Relaxed structures: P63/mmc Tm(0001) on Pm-3m CoAl(111)

9 cells of Tm(0001) on 7 of CoAl(111), with [2-1-10] along [2-31]; the film is strained by −1.0% and −1.0% in the plane and +0.9% along its normal. The learned potential PET-MAD placed the film on the substrate, for up to three pairs of terminations. DFT then relaxed up to 6 Å on each side of the interface, with the rest of the substrate held and the rest of the film rigid, and the same atoms of each slab alone.

The interface (Al56Co56Tm45), relaxed in r2SCAN+rVV10:
157
Lattice="-1.9916 10.3485 0 -7.9663 -6.899 0 0 0 40.32" pbc="T T F"
Al -5.976 -3.45 7.394
Al -7.967 0 7.394
Al -3.984 0 7.394
Al -0.001 -0.001 7.394
Al -5.976 3.449 7.394
Al -1.992 3.449 7.394
Al -3.984 6.899 7.394
Co -7.966 -4.601 8.232
Co -5.975 -1.151 8.232
Co -1.992 -1.151 8.232
Co -7.966 2.298 8.232
Co -3.983 2.298 8.232
Co -5.975 5.748 8.232
Co -1.992 5.748 8.232
Al -7.967 -2.299 8.9
Al -3.984 -2.299 8.9
Al -5.976 1.15 8.9
Al -1.993 1.15 8.9
Al -7.967 4.6 8.9
Al -3.984 4.6 8.9
Al -1.993 8.049 8.9
Co -5.974 -3.449 9.829
Co -7.966 0.001 9.829
Co -3.983 0.001 9.829
Co 0 0.001 9.829
Co -5.974 3.45 9.829
Co -1.991 3.45 9.829
Co -3.983 6.9 9.829
Al -7.967 -4.599 10.596
Al -5.975 -1.149 10.596
Al -1.992 -1.149 10.596
Al -7.967 2.3 10.596
Al -3.983 2.3 10.596
Al -5.975 5.749 10.596
Al -1.992 5.75 10.596
Co -7.966 -2.3 11.415
Co -3.983 -2.3 11.415
Co -5.975 1.15 11.415
Co -1.992 1.15 11.415
Co -7.966 4.599 11.415
Co -3.983 4.599 11.415
Co -1.992 8.049 11.415
Al -5.976 -3.45 12.221
Al -7.967 0 12.221
Al -3.984 0 12.221
Al -0.001 0 12.221
Al -5.976 3.449 12.221
Al -1.992 3.449 12.221
Al -3.984 6.899 12.221
Co -7.966 -4.599 13.025
Co -5.975 -1.15 13.025
Co -1.992 -1.15 13.025
Co -7.966 2.3 13.025
Co -3.983 2.3 13.025
Co -5.975 5.749 13.025
Co -1.992 5.749 13.025
Al -7.966 -2.3 13.838
Al -3.983 -2.3 13.838
Al -5.975 1.15 13.838
Al -1.992 1.15 13.838
Al -7.966 4.599 13.838
Al -3.983 4.599 13.838
Al -1.992 8.049 13.838
Co -5.976 -3.451 14.649
Co -3.984 0 14.633
Co -5.976 3.449 14.648
Co -1.991 10.347 14.649
Co -7.968 0 14.657
Co -1.991 3.45 14.657
Co -3.983 6.897 14.657
Al -7.967 -4.6 15.485
Al -5.98 -1.152 15.476
Al -1.99 -1.154 15.475
Al -7.967 2.298 15.485
Al -3.982 2.303 15.476
Al -5.975 5.749 15.485
Al -1.993 5.748 15.491
Co -7.966 -2.299 16.266
Co -3.982 -2.306 16.268
Co -5.981 1.147 16.268
Co -1.992 1.153 16.268
Co -7.967 4.597 16.27
Co -3.984 4.596 16.267
Co -1.994 8.047 16.267
Al -3.984 -0.002 17.018
Al -5.974 -3.448 17.081
Al -7.964 0.011 17.128
Al -0.005 -0.002 17.08
Al -5.974 3.445 17.077
Al -1.984 3.438 17.127
Al -3.998 6.894 17.127
Co -7.959 -4.618 17.929
Co -5.957 -1.139 17.905
Co -2.013 -1.144 17.902
Co -7.957 2.312 17.93
Co -3.982 2.274 17.905
Co -5.994 5.747 17.932
Co -1.994 5.747 17.912
Al -7.985 -2.236 18.684
Al -7.97 4.596 18.747
Al -3.92 4.578 18.689
Al -2.04 8 18.686
Al -4.005 -2.335 18.754
Al -1.953 1.148 18.753
Al -5.996 1.18 18.753
Co -3.985 0.001 19.34
Co -5.874 3.552 19.446
Co -6.128 -3.414 19.455
Co -9.922 3.302 19.453
Co -8.015 0.042 19.599
Co -1.927 3.467 19.593
Co -3.999 6.835 19.594
Tm -2.28 -1.118 20.893
Tm -5.8 -0.913 20.898
Tm -3.862 2.046 20.894
Tm -7.98 -5.214 20.966
Tm -7.417 2.594 20.971
Tm -6.494 6.059 20.957
Tm -8.464 -2.268 21.47
Tm -3.693 5.032 21.47
Tm -1.759 7.611 21.474
Tm -7.286 0.989 24.045
Tm -1.46 2.374 24.045
Tm -5.17 6.992 24.04
Tm -3.975 0.009 24.075
Tm -7.952 4.598 24.117
Tm -6.54 -2.417 24.169
Tm -4.778 3.429 24.173
Tm -2.593 9.34 24.174
Tm -1.983 5.753 24.329
Tm -7.951 -6.117 26.899
Tm -5.295 -3.817 26.899
Tm -8.615 -2.667 26.899
Tm -2.64 -1.517 26.899
Tm -5.959 -0.367 26.899
Tm -9.279 0.782 26.899
Tm -3.304 1.932 26.899
Tm -6.623 3.082 26.899
Tm -3.968 5.382 26.899
Tm -6.62 -2.283 29.822
Tm -3.965 0.016 29.822
Tm -7.284 1.166 29.822
Tm -1.309 2.316 29.822
Tm -4.629 3.466 29.822
Tm -7.948 4.616 29.822
Tm -1.973 5.766 29.822
Tm -5.293 6.915 29.822
Tm -2.637 9.215 29.822
Tm -7.949 -6.129 32.63
Tm -5.294 -3.829 32.63
Tm -8.613 -2.679 32.63
Tm -2.638 -1.53 32.63
Tm -5.958 -0.38 32.63
Tm -9.277 0.77 32.63
Tm -3.302 1.92 32.63
Tm -6.622 3.07 32.63
Tm -3.966 5.369 32.63

The strained slab of P63/mmc Tm(0001) alone (Tm45), relaxed in r2SCAN+rVV10:
45
Lattice="-1.9916 10.3485 0 -7.9663 -6.899 0 0 0 25.6" pbc="T T F"
Tm -7.957 -6.108 7.307
Tm -5.302 -3.809 7.31
Tm -8.621 -2.659 7.31
Tm -2.647 -1.508 7.31
Tm -5.966 -0.359 7.311
Tm -9.285 0.792 7.307
Tm -3.311 1.941 7.31
Tm -6.631 3.091 7.306
Tm -3.975 5.391 7.311
Tm -6.639 -2.299 10.036
Tm -3.983 0.001 10.036
Tm -7.303 1.151 10.034
Tm -1.328 2.3 10.035
Tm -4.647 3.451 10.035
Tm -7.966 4.6 10.035
Tm -1.992 5.75 10.035
Tm -5.311 6.9 10.036
Tm -2.655 9.2 10.034
Tm -7.967 -6.132 12.812
Tm -5.311 -3.832 12.812
Tm -8.631 -2.682 12.812
Tm -2.656 -1.532 12.812
Tm -5.975 -0.383 12.812
Tm -9.294 0.767 12.812
Tm -3.32 1.917 12.812
Tm -6.639 3.067 12.812
Tm -3.984 5.367 12.812
Tm -6.636 -2.298 15.735
Tm -3.981 0.001 15.735
Tm -7.3 1.151 15.735
Tm -1.325 2.301 15.735
Tm -4.644 3.451 15.735
Tm -7.964 4.601 15.735
Tm -1.989 5.75 15.735
Tm -5.308 6.9 15.735
Tm -2.653 9.2 15.735
Tm -7.965 -6.144 18.543
Tm -5.31 -3.845 18.543
Tm -8.629 -2.695 18.543
Tm -2.654 -1.545 18.543
Tm -5.973 -0.395 18.543
Tm -9.293 0.755 18.543
Tm -3.318 1.905 18.543
Tm -6.637 3.054 18.543
Tm -3.982 5.354 18.543

The interface (Al56Co56Tm45), relaxed in r2SCAN+rVV10:
157
Lattice="-1.9916 10.3485 0 -7.9663 -6.899 0 0 0 40.32" pbc="T T F"
Co -7.967 -2.3 7.374
Co -3.984 -2.3 7.374
Co -5.975 1.15 7.374
Co -1.992 1.15 7.374
Co -7.967 4.599 7.374
Co -3.984 4.599 7.374
Co -1.992 8.049 7.374
Al -5.975 -3.449 7.984
Al -7.967 0 7.984
Al -3.983 0 7.984
Al 0 0 7.984
Al -5.975 3.45 7.984
Al -1.992 3.45 7.984
Al -3.983 6.899 7.984
Co -7.966 -4.599 8.825
Co -5.974 -1.15 8.825
Co -1.991 -1.15 8.825
Co -7.966 2.3 8.825
Co -3.982 2.3 8.825
Co -5.974 5.749 8.825
Co -1.991 5.749 8.825
Al -7.967 -2.3 9.653
Al -3.983 -2.3 9.653
Al -5.975 1.15 9.653
Al -1.992 1.15 9.653
Al -7.967 4.599 9.653
Al -3.983 4.599 9.653
Al -1.992 8.049 9.653
Co -5.974 -3.449 10.481
Co -7.966 0 10.481
Co -3.983 0 10.481
Co 0 0 10.481
Co -5.974 3.45 10.481
Co -1.991 3.45 10.481
Co -3.983 6.899 10.481
Al -7.967 -4.599 11.248
Al -5.975 -1.15 11.248
Al -1.992 -1.15 11.248
Al -7.967 2.3 11.248
Al -3.983 2.3 11.248
Al -5.975 5.749 11.248
Al -1.992 5.749 11.248
Co -7.966 -2.3 12.084
Co -3.983 -2.3 12.084
Co -5.974 1.15 12.084
Co -1.991 1.15 12.084
Co -7.966 4.6 12.084
Co -3.983 4.599 12.084
Co -1.991 8.049 12.084
Al -5.975 -3.449 12.881
Al -7.966 0 12.881
Al -3.983 0 12.881
Al 0 0 12.881
Al -5.975 3.45 12.881
Al -1.992 3.45 12.881
Al -3.983 6.899 12.881
Co -7.966 -4.599 13.694
Co -5.975 -1.15 13.694
Co -1.992 -1.15 13.694
Co -7.966 2.3 13.694
Co -3.983 2.3 13.694
Co -5.975 5.749 13.694
Co -1.992 5.749 13.694
Al -7.967 -2.301 14.483
Al -3.98 -2.301 14.511
Al -1.994 1.146 14.511
Al -5.971 1.15 14.515
Al -7.968 4.595 14.515
Al -3.986 4.601 14.515
Al -1.993 8.051 14.511
Co -5.977 -3.457 15.314
Co -7.962 0 15.314
Co -3.981 -0.003 15.326
Co -0.005 -0.005 15.326
Co -5.976 3.448 15.331
Co -1.997 3.451 15.314
Co -3.986 6.901 15.326
Al -7.976 -4.613 16.146
Al -5.963 -1.152 16.146
Al -2 5.758 16.145
Al -1.993 -1.152 16.183
Al -7.965 2.297 16.15
Al -3.987 2.301 16.151
Al -5.978 5.744 16.151
Co -7.969 -2.303 16.845
Co -3.978 -2.313 16.926
Co -2.008 1.145 16.926
Co -5.964 1.153 16.944
Co -7.972 4.582 16.943
Co -3.998 4.605 16.943
Co -1.989 8.057 16.925
Al -5.991 -3.486 17.795
Al -7.933 0.003 17.794
Al -3.983 -0.03 17.837
Al -0.03 0.006 17.837
Al -2.019 3.475 17.794
Al -3.965 6.914 17.836
Al -5.979 3.448 17.866
Co -8.028 -4.609 18.561
Co -5.943 -1.199 18.562
Co -7.926 2.32 18.579
Co -4.031 2.325 18.582
Co -5.981 5.696 18.581
Co -1.972 5.798 18.559
Co -1.995 -1.152 18.697
Al -7.97 -2.304 19.121
Al -4.006 -2.483 19.303
Al -2.14 1.253 19.303
Al -1.828 8.108 19.302
Al -5.957 1.079 19.354
Al -8.037 4.606 19.351
Al -3.94 4.648 19.352
Tm -6.376 -3.386 21.103
Tm -3.952 -0.475 21.145
Tm -7.837 -0.385 21.106
Tm -0.43 0.185 21.133
Tm -1.737 3.743 21.103
Tm -3.592 7.158 21.155
Tm -4.403 2.497 21.471
Tm -7.6 2.55 21.473
Tm -5.95 5.295 21.467
Tm -7.09 -5.646 24.034
Tm -5.541 0.129 24.03
Tm -3.349 5.469 24.028
Tm -4.535 -3.243 24.084
Tm -7.984 -2.308 24.071
Tm -2.001 -1.166 24.145
Tm -8.898 1.139 24.077
Tm -2.549 2.053 24.065
Tm -5.989 3.436 24.273
Tm -6.652 -3.845 26.876
Tm -3.996 -1.545 26.876
Tm -7.316 -0.395 26.876
Tm -1.341 0.755 26.876
Tm -4.66 1.905 26.876
Tm -7.98 3.054 26.876
Tm -2.005 4.204 26.876
Tm -5.324 5.354 26.876
Tm -2.669 7.654 26.876
Tm -7.313 -5.761 29.799
Tm -4.657 -3.461 29.799
Tm -7.977 -2.311 29.799
Tm -2.002 -1.161 29.799
Tm -5.321 -0.011 29.799
Tm -8.64 1.139 29.799
Tm -2.666 2.288 29.799
Tm -5.985 3.438 29.799
Tm -3.33 5.738 29.799
Tm -6.65 -3.857 32.607
Tm -3.995 -1.557 32.607
Tm -7.314 -0.408 32.607
Tm -1.339 0.742 32.607
Tm -4.659 1.892 32.607
Tm -7.978 3.042 32.607
Tm -2.003 4.192 32.607
Tm -5.322 5.342 32.607
Tm -2.667 7.641 32.607
